Relaxed structures from a DFT study of an O vacancy near the interface of amorphous HfO2 on monolayer WS2

They can include metastable forms and reference structures, such as a clean host or a free molecule. Learned potentials proposed many of the starting structures, and made any amorphous part.

A periodic cell (H8Hf46O95S32W16, charge +1, net moment 1 μB), relaxed in r2SCAN+rVV10:
197
Lattice="12.6808 0 0 0 10.9819 0 0 0 19.6542" pbc="T T T"
S 1.274 1.386 1.526
S 4.429 1.392 1.53
S 7.601 1.389 1.506
S 10.791 1.396 1.538
S 2.85 4.126 1.547
S 6.014 4.129 1.516
S 9.209 4.119 1.521
S 12.378 4.121 1.52
S 1.282 6.875 1.51
S 4.421 6.891 1.541
S 7.605 6.879 1.501
S 10.789 6.865 1.489
S 2.868 9.637 1.518
S 6.016 9.635 1.54
S 9.199 9.646 1.521
S 12.385 9.632 1.488
W 10.802 8.702 3.043
W 2.851 0.474 3.099
W 6.021 0.479 3.091
W 9.186 0.483 3.078
W 12.372 0.459 3.082
W 1.269 3.21 3.106
W 4.442 3.217 3.098
W 7.608 3.22 3.071
W 10.791 3.226 3.098
W 2.855 5.962 3.097
W 6.026 5.965 3.076
W 9.194 5.964 3.059
W 12.375 5.962 3.069
W 1.279 8.706 3.066
W 4.44 8.716 3.099
W 7.604 8.705 3.07
S 1.249 1.368 4.649
S 7.604 1.399 4.648
S 10.766 1.377 4.647
S 6.036 4.143 4.642
S 9.189 4.146 4.641
S 1.272 6.882 4.644
S 7.616 6.881 4.629
S 10.774 6.878 4.609
S 9.208 9.6 4.594
S 12.376 9.598 4.615
S 4.439 1.387 4.664
S 2.865 4.134 4.671
S 12.37 4.154 4.655
S 4.45 6.878 4.653
S 2.848 9.619 4.655
S 6.036 9.625 4.66
H 8.926 10.117 6.725
H 11.286 7.391 6.959
O 2.399 1.946 7.161
H 8.972 3.401 7.164
O 12.024 2.557 7.296
O 11.86 10.644 7.311
H 6.307 5.453 7.418
O 12.138 7.48 7.407
O 9.095 10.796 7.388
Hf 10.682 1.185 7.544
O 6.686 6.334 7.577
O 1.595 4.744 7.694
O 3.638 6.616 7.73
O 5.344 3.885 7.8
O 4.3 9.819 7.856
O 8.93 2.834 7.954
O 1.889 9.778 8.009
O 5.144 1.129 8.334
Hf 1.019 2.804 8.27
Hf 3.635 4.723 8.314
Hf 3.092 0.536 8.356
O 11.085 4.929 8.373
Hf 12.637 9.276 8.442
O 7.547 8.994 8.525
Hf 0.121 5.835 8.584
Hf 6.58 2.62 8.738
Hf 3.242 8.252 8.677
Hf 5.964 10.232 8.893
O 1.297 7.492 9.098
O 7.468 0.722 9.306
O 1.012 1.118 9.326
Hf 7.206 7.042 9.286
O 9.141 6.456 9.392
O 10.684 8.873 9.447
Hf 9.077 10.083 9.445
O 10.431 0.755 9.459
O 2.966 3.095 9.472
Hf 9.612 4.416 9.599
O 7.493 4.453 9.571
O 5.295 8.085 9.61
O 0.726 4.183 10.094
O 3.752 5.389 10.28
O 3.146 0.138 10.354
O 12.144 6.513 10.437
O 0.44 9.644 10.395
O 5.929 2.646 10.622
O 11.112 3.234 10.623
O 3.043 8.239 10.788
O 5.786 10.582 10.831
O 8.427 8.543 10.889
O 8.543 2.688 11.043
Hf 10.191 7.381 10.957
O 6.5 6.204 11.145
Hf 1.127 0.45 11.2
Hf 2.495 3.946 11.235
Hf 0.875 7.856 11.226
Hf 10.3 1.588 11.346
Hf 4.612 6.963 11.315
O 10.175 5.366 11.403
O 8.848 10.956 11.352
Hf 7.064 1.097 11.495
Hf 6.998 4.199 11.611
Hf 12.095 4.724 11.741
Hf 4.038 10.199 11.918
O 1.415 5.577 11.983
O 1.73 2.232 12.112
O 11.649 8.233 12.149
O 12.007 0.731 12.194
O 5.228 8.591 12.515
O 2.083 10.247 12.537
Hf 8.263 9.311 12.805
O 9.283 7.411 13.038
O 4.591 0.654 13.075
O 6.866 2.49 13.1
O 8.29 4.688 13.12
O 1.563 7.895 13.074
O 3.832 6.477 13.154
O 7.161 10.908 13.244
O 9.821 1.723 13.33
O 12.334 3.578 13.393
O 2.905 4.012 13.52
O 9.969 9.84 13.544
O 12.161 6.144 13.666
Hf 1.851 6.085 14.005
Hf 11.062 7.954 14.096
Hf 11.2 0.376 14.16
Hf 1.395 2.597 14.167
O 6.069 5.935 14.242
Hf 8.57 3.025 14.366
Hf 5.068 7.736 14.367
O 7.198 8.325 14.439
Hf 1.635 9.456 14.426
Hf 5.924 0.9 14.521
Hf 4.682 4.469 14.535
Hf 8.096 6.301 14.467
O 12.278 9.6 14.559
O 1.776 0.555 14.701
O 3.597 9.087 14.859
O 4.822 2.504 15.2
Hf 11.608 4.79 15.218
O 10.033 6.179 15.191
O 1.013 4.559 15.302
O 12.492 1.771 15.361
O 1.392 7.523 15.404
O 10.232 3.282 15.514
O 3.465 5.827 15.499
O 7.548 1.795 15.606
O 7.851 4.54 15.585
O 5.727 10.303 15.72
O 10.218 0.552 15.839
O 9.974 8.714 15.906
O 2.33 2.615 16.118
O 5.268 7.789 16.4
O 12.033 6.538 16.459
O 7.888 6.949 16.532
O 5.324 4.527 16.637
Hf 7.107 8.901 16.646
Hf 1.329 0.73 16.743
O 1.681 9.675 16.664
Hf 3.93 9.513 16.877
Hf 11.273 2.095 17.069
Hf 4.275 2.455 17.166
O 11.899 4.091 17.183
Hf 10.218 7.12 17.156
O 8.115 10.531 17.195
O 3.378 0.537 17.339
Hf 1.29 3.993 17.307
Hf 0.871 7.732 17.282
O 12.115 0.136 17.429
Hf 7.245 5.083 17.399
Hf 10.3 10.191 17.383
Hf 3.848 6.008 17.489
Hf 7.783 1.56 17.577
O 3.097 7.924 17.838
O 1.681 5.927 17.87
O 5.836 1.562 17.985
O 0.614 2.223 18.032
O 11.653 8.474 17.96
O 3.297 4.006 18.092
O 9.793 1.286 18.224
O 7.849 3.443 18.21
O 5.68 9.433 18.182
O 9.217 5.659 18.264
O 9.006 8.522 18.29
O 5.704 6.103 18.562
H 5.864 10.299 18.579
H 9.593 4.886 18.703
H 5.865 6.88 19.11
H 8.9 8.389 19.238

A periodic cell (H8Hf46O95S32W16, charge +1, net moment 1 μB), relaxed in r2SCAN+rVV10:
197
Lattice="12.6808 0 0 0 10.9819 0 0 0 19.6542" pbc="T T T"
S 1.33 1.453 1.548
S 4.482 1.46 1.55
S 7.658 1.454 1.526
S 6.072 4.191 1.537
S 9.264 4.182 1.541
S 12.435 4.184 1.54
S 1.337 6.937 1.524
S 7.659 6.942 1.516
S 10.844 6.929 1.508
S 2.923 9.703 1.533
S 9.258 9.711 1.527
S 12.439 9.699 1.506
S 10.847 1.461 1.554
S 2.907 4.192 1.566
S 4.484 6.955 1.551
S 6.076 9.707 1.556
W 2.906 0.539 3.118
W 6.077 0.548 3.109
W 9.244 0.546 3.095
W 12.427 0.527 3.103
W 1.327 3.276 3.127
W 4.498 3.284 3.119
W 7.664 3.284 3.092
W 10.846 3.289 3.117
W 2.914 6.029 3.111
W 6.082 6.031 3.093
W 9.249 6.029 3.077
W 12.431 6.025 3.088
W 1.335 8.771 3.08
W 4.497 8.781 3.11
W 7.665 8.773 3.083
W 10.856 8.768 3.061
S 7.671 6.949 4.646
S 10.829 6.943 4.625
S 9.265 9.667 4.617
S 12.433 9.663 4.633
S 1.307 1.435 4.674
S 10.82 1.443 4.671
S 4.494 1.453 4.684
S 7.662 1.462 4.666
S 2.921 4.204 4.69
S 6.091 4.208 4.665
S 9.246 4.211 4.66
S 12.425 4.216 4.676
S 1.328 6.948 4.66
S 4.508 6.946 4.667
S 2.905 9.68 4.668
S 6.093 9.69 4.672
H 8.898 10.226 6.774
H 11.282 7.442 6.986
H 8.993 3.421 7.088
O 2.458 2.076 7.253
O 11.775 10.705 7.323
O 11.991 2.615 7.388
O 12.143 7.57 7.406
O 9.011 10.91 7.446
H 6.291 5.391 7.529
Hf 10.625 1.271 7.638
O 1.581 4.791 7.682
O 6.836 6.184 7.685
O 3.631 6.624 7.693
O 4.273 9.861 7.817
O 8.973 2.891 7.904
O 5.339 3.934 7.922
O 1.866 9.835 7.973
O 11.039 5.131 8.199
Hf 3.569 4.738 8.334
Hf 3.046 0.579 8.374
O 5.11 1.155 8.38
Hf 0.984 2.884 8.359
Hf 12.612 9.35 8.408
O 7.555 9.068 8.49
Hf 0.124 5.881 8.612
Hf 3.231 8.273 8.62
Hf 6.533 2.632 8.841
Hf 5.942 10.264 8.826
O 1.304 7.567 9.091
O 1.017 1.136 9.33
Hf 7.226 7.172 9.28
O 7.407 0.79 9.444
O 9.111 6.502 9.419
O 10.362 0.782 9.542
Hf 9.697 4.534 9.496
O 5.287 8.078 9.504
O 10.669 8.902 9.471
Hf 9.066 10.109 9.495
O 2.904 3.173 9.613
O 7.7 4.099 9.832
O 0.393 4.208 9.909
O 3.681 5.488 10.239
O 3.147 0.181 10.389
O 0.409 9.742 10.367
O 12.252 6.565 10.51
O 5.818 2.642 10.742
O 10.822 3.193 10.682
O 3.086 8.332 10.749
O 5.742 10.393 10.77
O 8.411 8.535 10.914
O 6.513 6.174 11.017
Hf 10.224 7.41 10.99
Hf 1.12 0.526 11.216
Hf 4.646 6.987 11.24
Hf 0.875 8.006 11.197
O 10.265 5.417 11.327
O 8.75 10.912 11.398
Hf 10.152 1.533 11.499
Hf 2.967 3.907 11.487
Hf 6.791 0.996 11.586
Hf 12.146 4.651 11.71
Hf 6.925 4.219 11.753
O 8.25 2.458 11.866
Hf 4.003 10.138 11.904
O 1.518 5.176 12.079
O 11.981 0.727 12.197
O 1.809 2.239 12.156
O 11.667 8.285 12.178
O 5.21 8.539 12.54
O 2.045 10.192 12.515
O 4.888 0.658 12.874
Hf 8.284 9.316 12.856
O 3.761 6.449 12.992
O 9.298 7.404 13.041
O 1.553 7.786 13.035
O 8.402 4.708 13.095
O 7.292 0.036 13.379
O 12.305 3.483 13.399
O 9.944 1.635 13.506
O 6.36 2.992 13.502
O 12.136 6.056 13.56
O 10.005 9.796 13.573
O 3.139 3.801 13.693
O 6.095 5.81 13.992
Hf 1.96 5.995 13.988
Hf 11.099 7.856 14.119
Hf 11.289 0.282 14.206
Hf 1.411 2.552 14.193
Hf 8.542 2.958 14.247
Hf 4.997 7.541 14.348
Hf 8.099 6.261 14.442
O 7.167 8.275 14.443
Hf 1.665 9.36 14.413
Hf 4.958 4.15 14.599
O 12.319 9.47 14.633
O 1.744 0.482 14.705
Hf 5.917 0.813 14.653
O 3.649 9.077 14.819
Hf 11.601 4.704 15.117
O 10.019 6.087 15.167
O 1.055 4.49 15.258
O 12.488 1.728 15.393
O 4.697 2.224 15.4
O 3.664 5.831 15.383
O 1.539 7.437 15.374
O 10.155 3.26 15.499
O 7.782 4.48 15.527
O 7.537 1.736 15.586
O 5.704 10.258 15.826
O 10.246 0.469 15.861
O 9.937 8.639 15.912
O 2.274 2.505 16.194
O 12.042 6.608 16.231
O 5.273 7.7 16.361
O 7.886 6.858 16.518
O 5.352 4.373 16.648
Hf 7.123 8.797 16.641
O 1.702 9.596 16.639
Hf 1.291 0.657 16.771
Hf 3.939 9.428 16.886
Hf 11.229 2.06 17.052
O 11.876 4.096 17.11
Hf 10.236 7.04 17.119
Hf 0.874 7.675 17.218
O 8.114 10.448 17.179
Hf 4.221 2.308 17.328
Hf 1.255 3.927 17.299
O 12.114 0.054 17.447
Hf 7.277 4.993 17.377
Hf 3.86 5.941 17.412
Hf 10.292 10.119 17.398
O 3.326 0.428 17.466
Hf 7.788 1.478 17.567
O 1.656 5.876 17.782
O 3.121 7.837 17.827
O 0.517 2.188 18.047
O 11.663 8.355 17.956
O 5.861 1.493 18.066
O 3.268 3.975 18.083
O 9.786 1.195 18.229
O 7.919 3.362 18.173
O 5.701 9.242 18.207
O 9.227 5.602 18.256
O 9.006 8.435 18.282
O 5.698 6.015 18.512
H 9.602 4.833 18.701
H 5.911 10.051 18.697
H 5.844 6.823 19.022
H 8.889 8.224 19.215

A periodic cell (H8Hf46O95S32W16, charge +2), relaxed in r2SCAN+rVV10:
197
Lattice="12.6808 0 0 0 10.9819 0 0 0 19.6542" pbc="T T T"
S 1.277 1.399 1.522
S 4.429 1.406 1.528
S 7.604 1.402 1.504
S 10.792 1.41 1.536
S 2.852 4.139 1.547
S 6.017 4.141 1.516
S 9.211 4.132 1.521
S 12.38 4.133 1.517
S 1.284 6.887 1.506
S 4.423 6.904 1.541
S 7.607 6.891 1.501
S 10.79 6.878 1.488
S 2.871 9.65 1.515
S 6.019 9.65 1.539
S 12.387 9.645 1.483
S 9.201 9.658 1.514
W 10.803 8.716 3.04
W 2.852 0.487 3.096
W 6.023 0.493 3.089
W 9.188 0.494 3.074
W 12.374 0.472 3.077
W 1.271 3.223 3.102
W 4.444 3.23 3.098
W 7.611 3.233 3.07
W 10.794 3.24 3.096
W 2.856 5.974 3.095
W 6.028 5.978 3.076
W 9.196 5.977 3.06
W 12.378 5.975 3.066
W 1.282 8.719 3.061
W 4.442 8.73 3.097
W 7.608 8.719 3.068
S 1.25 1.38 4.644
S 7.606 1.411 4.646
S 10.768 1.389 4.644
S 6.038 4.154 4.641
S 9.192 4.158 4.64
S 1.274 6.896 4.64
S 7.618 6.895 4.628
S 10.778 6.893 4.607
S 9.21 9.614 4.594
S 12.378 9.611 4.61
S 4.44 1.399 4.662
S 2.865 4.147 4.669
S 12.374 4.167 4.652
S 4.45 6.891 4.653
S 2.849 9.632 4.652
S 6.038 9.639 4.657
H 8.88 10.156 6.733
H 11.352 7.401 6.902
H 8.98 3.389 7.095
O 2.385 1.962 7.154
O 12.01 2.583 7.304
O 11.848 10.671 7.297
H 6.302 5.488 7.404
O 12.178 7.516 7.394
O 9.069 10.829 7.397
Hf 10.667 1.211 7.524
O 6.669 6.365 7.604
O 1.632 4.766 7.709
O 5.36 3.92 7.814
O 3.653 6.641 7.816
O 8.968 2.855 7.91
O 4.299 9.871 7.869
O 1.881 9.823 8.017
Hf 1.011 2.831 8.257
O 11.139 4.999 8.275
Hf 3.084 0.585 8.372
O 5.135 1.178 8.369
Hf 3.658 4.739 8.358
Hf 12.626 9.312 8.422
O 7.533 9.045 8.525
Hf 0.172 5.88 8.577
Hf 6.583 2.65 8.742
Hf 3.234 8.312 8.685
Hf 5.955 10.28 8.913
O 1.3 7.537 9.109
O 7.454 0.775 9.34
O 1.019 1.154 9.338
O 9.154 6.502 9.332
Hf 7.221 7.102 9.278
O 10.677 8.9 9.444
Hf 9.075 10.115 9.445
O 10.415 0.781 9.452
O 2.97 3.087 9.467
O 7.594 4.427 9.549
Hf 9.692 4.467 9.482
O 5.304 8.145 9.629
O 0.723 4.19 10.089
O 3.147 0.148 10.377
O 3.795 5.338 10.364
O 12.157 6.52 10.441
O 0.419 9.674 10.387
O 11.092 3.249 10.586
O 5.943 2.748 10.651
O 3.038 8.259 10.789
Hf 10.185 7.399 10.937
O 8.413 8.551 10.884
O 5.781 10.623 10.86
O 8.537 2.676 11.109
O 6.493 6.162 11.113
Hf 1.126 0.455 11.199
Hf 2.473 3.917 11.231
Hf 0.846 7.899 11.223
Hf 10.306 1.595 11.343
O 10.146 5.377 11.328
Hf 4.617 7.008 11.284
O 8.825 10.971 11.356
Hf 7.037 1.133 11.529
Hf 7.173 4.205 11.566
Hf 12.078 4.731 11.747
Hf 4.034 10.205 11.943
O 1.405 5.509 12.026
O 1.735 2.221 12.136
O 11.625 8.255 12.137
O 11.999 0.736 12.192
O 5.261 8.597 12.515
O 2.068 10.222 12.534
Hf 8.236 9.313 12.804
O 9.259 7.406 13.029
O 4.595 0.65 13.11
O 6.745 2.638 13.116
O 8.396 4.668 13.141
O 3.794 6.534 13.104
O 1.511 7.868 13.072
O 9.803 1.709 13.334
O 7.197 10.971 13.278
O 12.317 3.551 13.382
O 3.053 3.96 13.521
O 9.945 9.828 13.542
O 12.083 6.115 13.607
Hf 1.9 6.07 13.992
O 6.04 5.804 14.071
Hf 11.04 7.934 14.086
Hf 11.188 0.356 14.151
Hf 1.409 2.58 14.177
Hf 5.051 7.686 14.346
Hf 8.565 3 14.392
O 7.167 8.274 14.429
Hf 1.626 9.429 14.422
Hf 8.087 6.269 14.46
Hf 5.912 0.858 14.58
O 12.268 9.576 14.555
O 1.773 0.533 14.705
Hf 4.737 4.389 14.704
O 3.607 9.061 14.829
Hf 11.607 4.765 15.177
O 10.005 6.137 15.19
O 4.827 2.425 15.33
O 1.035 4.537 15.258
O 12.488 1.762 15.352
O 1.44 7.488 15.397
O 10.209 3.276 15.528
O 3.504 5.789 15.507
O 7.536 1.766 15.623
O 7.766 4.513 15.578
O 5.71 10.265 15.75
O 10.215 0.538 15.833
O 9.952 8.685 15.893
O 2.329 2.585 16.13
O 12.032 6.55 16.377
O 5.258 7.733 16.372
O 7.877 6.908 16.52
O 1.681 9.642 16.646
Hf 1.311 0.7 16.741
O 5.313 4.508 16.701
Hf 7.106 8.853 16.66
Hf 3.925 9.466 16.87
Hf 11.266 2.079 17.065
O 11.904 4.088 17.149
Hf 10.22 7.093 17.138
O 8.108 10.498 17.172
Hf 4.245 2.365 17.274
Hf 1.282 3.969 17.294
Hf 0.863 7.707 17.262
O 12.11 0.107 17.411
O 3.354 0.485 17.384
Hf 7.262 5.063 17.431
Hf 10.289 10.168 17.373
Hf 3.84 5.984 17.527
Hf 7.781 1.519 17.602
O 3.095 7.895 17.843
O 1.667 5.904 17.85
O 11.646 8.438 17.941
O 5.841 1.517 18.048
O 0.591 2.204 18.02
O 3.275 3.977 18.115
O 9.793 1.242 18.22
O 7.87 3.409 18.2
O 5.676 9.346 18.184
O 9.222 5.639 18.261
O 8.989 8.491 18.27
O 5.709 6.086 18.57
H 5.862 10.181 18.639
H 9.602 4.888 18.733
H 5.868 6.83 19.165
H 8.884 8.354 19.219

A periodic cell (H8Hf46O95S32W16, charge +2), relaxed in r2SCAN+rVV10:
197
Lattice="12.6808 0 0 0 10.9819 0 0 0 19.6542" pbc="T T T"
S 1.292 1.438 1.532
S 4.449 1.447 1.538
S 7.623 1.443 1.521
S 10.807 1.45 1.549
S 6.039 4.179 1.53
S 9.228 4.172 1.54
S 12.395 4.173 1.53
S 1.3 6.925 1.514
S 4.449 6.944 1.544
S 7.626 6.931 1.514
S 10.806 6.917 1.504
S 2.888 9.689 1.522
S 9.22 9.699 1.524
S 12.401 9.685 1.496
S 2.871 4.179 1.553
S 6.04 9.694 1.554
W 2.87 0.527 3.104
W 6.041 0.536 3.103
W 9.207 0.534 3.091
W 12.39 0.513 3.09
W 1.29 3.263 3.111
W 4.461 3.271 3.108
W 7.628 3.272 3.088
W 10.811 3.277 3.113
W 2.877 6.015 3.1
W 6.046 6.018 3.087
W 9.213 6.018 3.077
W 12.396 6.014 3.079
W 1.299 8.759 3.07
W 4.46 8.769 3.103
W 7.628 8.76 3.081
W 10.82 8.757 3.056
S 1.295 6.935 4.648
S 7.633 6.936 4.643
S 10.798 6.933 4.623
S 9.229 9.655 4.612
S 12.398 9.652 4.624
S 1.269 1.421 4.653
S 4.455 1.44 4.672
S 7.624 1.45 4.662
S 10.786 1.427 4.665
S 2.883 4.189 4.677
S 6.052 4.195 4.656
S 9.21 4.198 4.656
S 12.394 4.204 4.666
S 4.468 6.933 4.66
S 2.867 9.671 4.659
S 6.055 9.679 4.667
H 8.887 10.207 6.771
H 11.406 7.406 6.899
H 9.027 3.387 7.031
O 2.391 1.95 7.181
O 12.023 2.567 7.339
O 12.215 7.53 7.416
O 11.799 10.666 7.356
O 9.025 10.89 7.441
H 6.323 5.397 7.478
Hf 10.644 1.24 7.602
O 1.647 4.747 7.747
O 6.81 6.21 7.696
O 3.66 6.617 7.791
O 4.29 9.859 7.832
O 9.021 2.888 7.867
O 5.393 3.927 7.894
O 1.881 9.812 8.023
O 11.196 5.012 8.215
Hf 1.016 2.818 8.293
Hf 3.075 0.564 8.386
O 5.131 1.159 8.381
Hf 3.664 4.73 8.386
O 7.57 9.064 8.492
Hf 12.629 9.322 8.451
Hf 0.204 5.887 8.588
Hf 3.248 8.29 8.666
Hf 6.574 2.623 8.826
Hf 5.966 10.267 8.826
O 1.339 7.526 9.138
O 9.155 6.5 9.339
Hf 7.25 7.172 9.281
O 7.432 0.795 9.439
O 1.019 1.124 9.36
Hf 9.745 4.53 9.444
O 10.365 0.799 9.525
O 2.971 3.072 9.493
O 5.313 8.092 9.54
O 10.68 8.906 9.483
Hf 9.08 10.117 9.491
O 7.777 4.082 9.79
O 0.677 4.107 10.133
O 3.155 0.136 10.394
O 3.766 5.341 10.37
O 12.186 6.5 10.448
O 0.448 9.649 10.417
O 5.891 2.697 10.738
O 10.886 3.217 10.663
O 3.094 8.291 10.785
O 5.768 10.419 10.768
O 8.407 8.524 10.909
O 6.513 6.117 11.017
Hf 10.203 7.41 10.98
Hf 1.114 0.44 11.224
Hf 0.859 7.869 11.246
Hf 2.474 3.885 11.263
O 10.172 5.409 11.31
Hf 4.658 7 11.253
O 8.771 10.916 11.398
Hf 10.193 1.54 11.481
Hf 6.801 1.014 11.584
Hf 7.092 4.209 11.726
Hf 12.057 4.707 11.776
O 8.302 2.47 11.857
Hf 4.032 10.141 11.92
O 1.404 5.454 12.064
O 11.975 0.69 12.184
O 1.755 2.185 12.174
O 11.661 8.236 12.165
O 5.283 8.555 12.526
O 2.107 10.224 12.568
O 4.921 0.669 12.867
Hf 8.284 9.33 12.86
O 3.803 6.524 13.019
O 8.469 4.705 13.138
O 9.273 7.414 13.057
O 1.534 7.826 13.089
O 7.318 0.077 13.386
O 6.303 3.117 13.404
O 12.334 3.505 13.397
O 9.978 1.661 13.496
O 3.11 3.922 13.538
O 11.968 6.04 13.522
O 10.012 9.799 13.573
O 6.095 5.823 13.989
Hf 2.03 6.024 14.002
Hf 11.072 7.874 14.141
Hf 11.3 0.292 14.213
Hf 1.427 2.575 14.208
Hf 8.575 2.964 14.284
Hf 5.044 7.597 14.36
Hf 1.68 9.385 14.442
Hf 8.096 6.271 14.473
O 7.173 8.295 14.469
Hf 4.934 4.182 14.609
O 12.324 9.478 14.629
O 1.745 0.511 14.728
Hf 5.913 0.806 14.662
O 3.675 9.107 14.82
Hf 11.599 4.734 15.131
O 1.06 4.536 15.249
O 9.995 6.093 15.221
O 12.492 1.769 15.389
O 4.686 2.245 15.353
O 3.686 5.819 15.401
O 1.597 7.447 15.405
O 10.163 3.278 15.511
O 7.77 4.481 15.538
O 7.516 1.764 15.574
O 5.719 10.262 15.832
O 10.249 0.492 15.859
O 9.92 8.654 15.923
O 2.29 2.554 16.18
O 12.042 6.678 16.177
O 5.277 7.716 16.38
O 7.872 6.862 16.536
O 5.349 4.351 16.652
Hf 7.139 8.807 16.677
O 1.711 9.621 16.655
Hf 1.309 0.687 16.782
Hf 3.95 9.449 16.904
Hf 11.245 2.081 17.065
O 11.879 4.138 17.122
Hf 10.235 7.059 17.138
Hf 0.879 7.704 17.224
O 8.124 10.474 17.175
Hf 4.236 2.356 17.31
Hf 1.26 3.965 17.301
O 12.124 0.078 17.437
O 3.341 0.463 17.448
Hf 7.282 4.995 17.395
Hf 3.862 5.97 17.432
Hf 10.296 10.144 17.402
Hf 7.791 1.495 17.566
O 1.648 5.907 17.793
O 3.128 7.861 17.846
O 5.864 1.52 18.041
O 0.528 2.219 18.039
O 11.659 8.371 17.96
O 3.265 4.005 18.086
O 9.798 1.208 18.226
O 7.942 3.368 18.18
O 5.706 9.272 18.218
O 9.223 5.619 18.268
O 8.986 8.454 18.278
O 5.697 5.999 18.517
H 9.6 4.865 18.738
H 5.91 10.069 18.727
H 5.851 6.761 19.092
H 8.862 8.259 19.214

A periodic cell (H8Hf46O95S32W16), relaxed in r2SCAN+rVV10:
197
Lattice="12.6808 0 0 0 10.9819 0 0 0 19.6542" pbc="T T T"
S 1.351 1.419 1.52
S 4.502 1.424 1.526
S 7.67 1.419 1.497
S 10.865 1.425 1.522
S 9.28 4.146 1.508
S 2.926 4.16 1.547
S 6.085 4.159 1.51
S 12.455 4.15 1.513
S 1.358 6.904 1.507
S 4.494 6.923 1.539
S 7.673 6.906 1.489
S 10.865 6.892 1.476
S 2.943 9.667 1.514
S 6.089 9.666 1.53
S 9.275 9.676 1.502
S 12.464 9.661 1.477
W 9.266 5.993 3.045
W 10.876 8.73 3.028
W 2.924 0.506 3.095
W 6.094 0.509 3.085
W 9.26 0.512 3.062
W 12.446 0.489 3.071
W 1.343 3.241 3.102
W 4.517 3.248 3.096
W 7.681 3.25 3.062
W 10.864 3.254 3.086
W 2.93 5.995 3.098
W 6.099 5.996 3.069
W 12.448 5.99 3.063
W 1.353 8.736 3.061
W 4.515 8.747 3.095
W 7.68 8.735 3.056
S 1.32 1.398 4.644
S 7.681 1.427 4.638
S 10.838 1.405 4.636
S 6.113 4.173 4.637
S 9.264 4.175 4.63
S 12.439 4.18 4.649
S 1.341 6.913 4.643
S 7.692 6.912 4.619
S 10.844 6.909 4.596
S 9.285 9.629 4.577
S 12.446 9.628 4.606
S 4.513 1.417 4.661
S 2.939 4.164 4.671
S 4.528 6.911 4.651
S 2.921 9.65 4.652
S 6.114 9.654 4.652
H 8.97 10.096 6.711
H 11.237 7.379 7.024
O 2.423 1.943 7.19
H 9.002 3.394 7.181
O 12.044 2.544 7.324
O 11.872 10.621 7.306
H 6.299 5.411 7.421
O 12.117 7.458 7.413
O 9.114 10.78 7.375
Hf 10.704 1.169 7.563
O 1.56 4.724 7.633
O 6.687 6.295 7.551
O 3.609 6.615 7.586
O 5.317 3.861 7.766
O 4.29 9.756 7.856
O 8.935 2.804 7.951
O 1.891 9.723 8.003
Hf 3.587 4.728 8.225
Hf 3.076 0.475 8.34
O 5.132 1.076 8.294
Hf 1.037 2.798 8.317
O 11.041 4.915 8.406
Hf 12.639 9.247 8.448
O 7.537 8.965 8.5
Hf 0.099 5.793 8.597
Hf 6.553 2.591 8.701
Hf 3.252 8.168 8.683
Hf 5.953 10.196 8.88
O 1.291 7.458 9.099
O 7.463 0.683 9.275
O 1.017 1.081 9.318
Hf 7.175 7.024 9.269
O 9.102 6.412 9.42
O 10.67 8.836 9.433
Hf 9.069 10.053 9.432
O 10.444 0.714 9.463
O 2.982 3.141 9.489
O 7.44 4.406 9.561
Hf 9.567 4.377 9.639
O 5.27 8.024 9.598
O 0.716 4.213 10.043
O 3.604 5.551 10.103
O 3.143 0.12 10.338
O 12.132 6.511 10.445
O 0.432 9.638 10.395
O 5.906 2.574 10.572
O 11.119 3.195 10.611
O 3.039 8.227 10.828
O 5.78 10.551 10.816
O 8.412 8.528 10.87
O 8.542 2.651 11.017
Hf 10.174 7.346 10.957
O 6.508 6.203 11.119
Hf 1.135 0.462 11.21
Hf 0.873 7.85 11.222
Hf 10.292 1.564 11.342
Hf 2.636 4.004 11.283
O 8.846 10.928 11.335
O 10.192 5.33 11.418
Hf 4.598 6.847 11.358
Hf 7.069 1.079 11.458
Hf 6.848 4.189 11.596
Hf 12.122 4.689 11.698
Hf 4.02 10.116 11.872
O 1.426 5.568 11.978
O 1.717 2.272 12.079
O 11.617 8.228 12.146
O 12.009 0.726 12.213
O 5.241 8.543 12.493
O 2.07 10.237 12.531
Hf 8.235 9.299 12.785
O 9.254 7.396 13.018
O 4.534 0.564 13.074
O 6.82 2.465 13.062
O 8.195 4.684 13.077
O 1.495 7.9 13.088
O 3.756 6.527 13.214
O 7.14 10.901 13.218
O 9.793 1.707 13.321
O 12.295 3.578 13.389
O 9.937 9.83 13.54
O 2.802 4.026 13.554
O 12.154 6.147 13.68
Hf 1.793 6.088 14.023
Hf 1.339 2.599 14.145
Hf 11.037 7.947 14.082
Hf 11.167 0.363 14.163
O 6.024 5.967 14.248
Hf 8.525 3.024 14.318
Hf 4.622 4.48 14.416
Hf 8.053 6.293 14.436
Hf 5.043 7.764 14.366
O 7.19 8.334 14.435
Hf 1.603 9.46 14.422
Hf 5.872 0.89 14.474
O 12.241 9.591 14.573
O 1.724 0.556 14.687
O 3.557 9.093 14.867
O 4.778 2.522 15.125
Hf 11.561 4.787 15.209
O 9.997 6.184 15.172
O 0.952 4.557 15.316
O 12.447 1.769 15.358
O 1.36 7.533 15.419
O 10.184 3.277 15.49
O 3.411 5.788 15.506
O 7.512 1.796 15.563
O 7.828 4.537 15.553
O 5.705 10.294 15.695
O 10.177 0.548 15.838
O 9.924 8.721 15.909
O 2.285 2.615 16.106
O 5.243 7.796 16.402
O 11.99 6.54 16.462
O 7.852 6.94 16.516
O 5.301 4.503 16.632
Hf 7.085 8.901 16.625
Hf 1.298 0.736 16.734
O 1.646 9.682 16.673
Hf 3.899 9.518 16.876
Hf 11.23 2.094 17.058
Hf 4.251 2.492 17.101
Hf 10.172 7.12 17.142
O 11.845 4.088 17.181
O 8.079 10.535 17.201
O 3.354 0.547 17.307
Hf 1.246 3.994 17.3
Hf 0.832 7.734 17.286
O 12.077 0.138 17.429
Hf 7.2 5.076 17.364
Hf 10.262 10.191 17.386
Hf 7.75 1.569 17.529
Hf 3.815 5.994 17.465
O 3.066 7.92 17.833
O 5.803 1.581 17.933
O 1.637 5.926 17.878
O 0.575 2.225 18.028
O 11.606 8.476 17.965
O 3.258 4.004 18.077
O 9.754 1.29 18.22
O 7.828 3.446 18.187
O 5.653 9.446 18.175
O 9.18 5.665 18.261
O 8.954 8.516 18.287
O 5.675 6.107 18.549
H 5.845 10.318 18.553
H 9.555 4.872 18.663
H 5.833 6.931 19.028
H 8.831 8.341 19.226
